Relaxed structures from a DFT study of perovskite SrTiO3; (001) film clamped to the lattice of SrIrO3

They can include metastable forms, forms that only their symmetry keeps from distorting, and reference structures, such as a clean host or a free molecule. Many lattices were held, and may come from another functional. Learned potentials proposed many of the starting structures, and made any amorphous part.

A crystal, started in the perovskite structure (SrIrO3), loosely relaxed in PBEsol with the lattice free:
{"group": "Pnma", "cell": {"a": 5.605, "b": 7.828, "c": 5.522}, "sites": [["Ir", "4a", 0, 0, 0], ["O", "4c", 0.0234, 0.25, 0.9217], ["O", "8d", 0.2078, 0.0402, 0.2932], ["Sr", "4c", 0.0411, 0.75, 0.5086]]}

A crystal, started in the perovskite structure (SrTiO3), loosely relaxed in PBEsol while clamped as a (001) film:
{"group": "Cm", "cell": {"a": 7.854, "b": 7.721, "c": 5.554, "beta": 135.0}, "sites": [["O", "2a", 0.0299, 0, 0.5136], ["O", "2a", 0.463, 0, 0.442], ["O", "4b", 0.2453, 0.268, 0.9798], ["O", "4b", 0.2475, 0.2657, 0.482], ["Sr", "2a", 0.4966, 0, 0.9983], ["Sr", "2a", 0.4973, 0.5, 0.9989], ["Ti", "4b", 0.4969, 0.2499, 0.5024]]}

A crystal, started in the perovskite structure (SrTiO3), relaxed in PBEsol while clamped as a (001) film:
{"group": "Ima2", "cell": {"a": 7.721, "b": 5.554, "c": 5.554}, "sites": [["O", "4b", 0.25, 0.0334, 0.2615], ["O", "8c", 0.0168, 0.7489, 0.5084], ["Sr", "4b", 0.25, 0.0003, 0.7412], ["Ti", "4a", 0, 0, 0.2374]]}

A crystal, started in the perovskite structure (SrIrO3), loosely relaxed in r2SCAN+rVV10 with the lattice free:
{"group": "Pnma", "cell": {"a": 5.585, "b": 7.848, "c": 5.555}, "sites": [["Ir", "4a", 0, 0, 0], ["O", "4c", 0.0204, 0.25, 0.925], ["O", "8d", 0.2091, 0.0385, 0.2907], ["Sr", "4c", 0.0361, 0.75, 0.5065]]}

A crystal, started in the perovskite structure (SrTiO3), relaxed in r2SCAN+rVV10 while clamped as a (001) film:
{"group": "Ima2", "cell": {"a": 7.738, "b": 5.563, "c": 5.563}, "sites": [["O", "4b", 0.25, 0.0263, 0.26], ["O", "8c", 0.0131, 0.7488, 0.5079], ["Sr", "4b", 0.25, 0.0005, 0.7428], ["Ti", "4a", 0, 0, 0.2384]]}

A crystal, started in the perovskite structure (SrIrO3), loosely relaxed in LDA with the lattice free:
{"group": "Pnma", "cell": {"a": 5.559, "b": 7.762, "c": 5.473}, "sites": [["Ir", "4a", 0, 0, 0], ["O", "4c", 0.0236, 0.25, 0.9214], ["O", "8d", 0.2079, 0.0403, 0.2933], ["Sr", "4c", 0.0414, 0.75, 0.5088]]}

A crystal, started in the perovskite structure (SrTiO3), relaxed in LDA while clamped as a (001) film:
{"group": "Ima2", "cell": {"a": 7.645, "b": 5.507, "c": 5.507}, "sites": [["O", "4b", 0.25, 0.0367, 0.2602], ["O", "8c", 0.0185, 0.7493, 0.5065], ["Sr", "4b", 0.25, 0.5001, 0.2433], ["Ti", "4a", 0, 0, 0.2404]]}
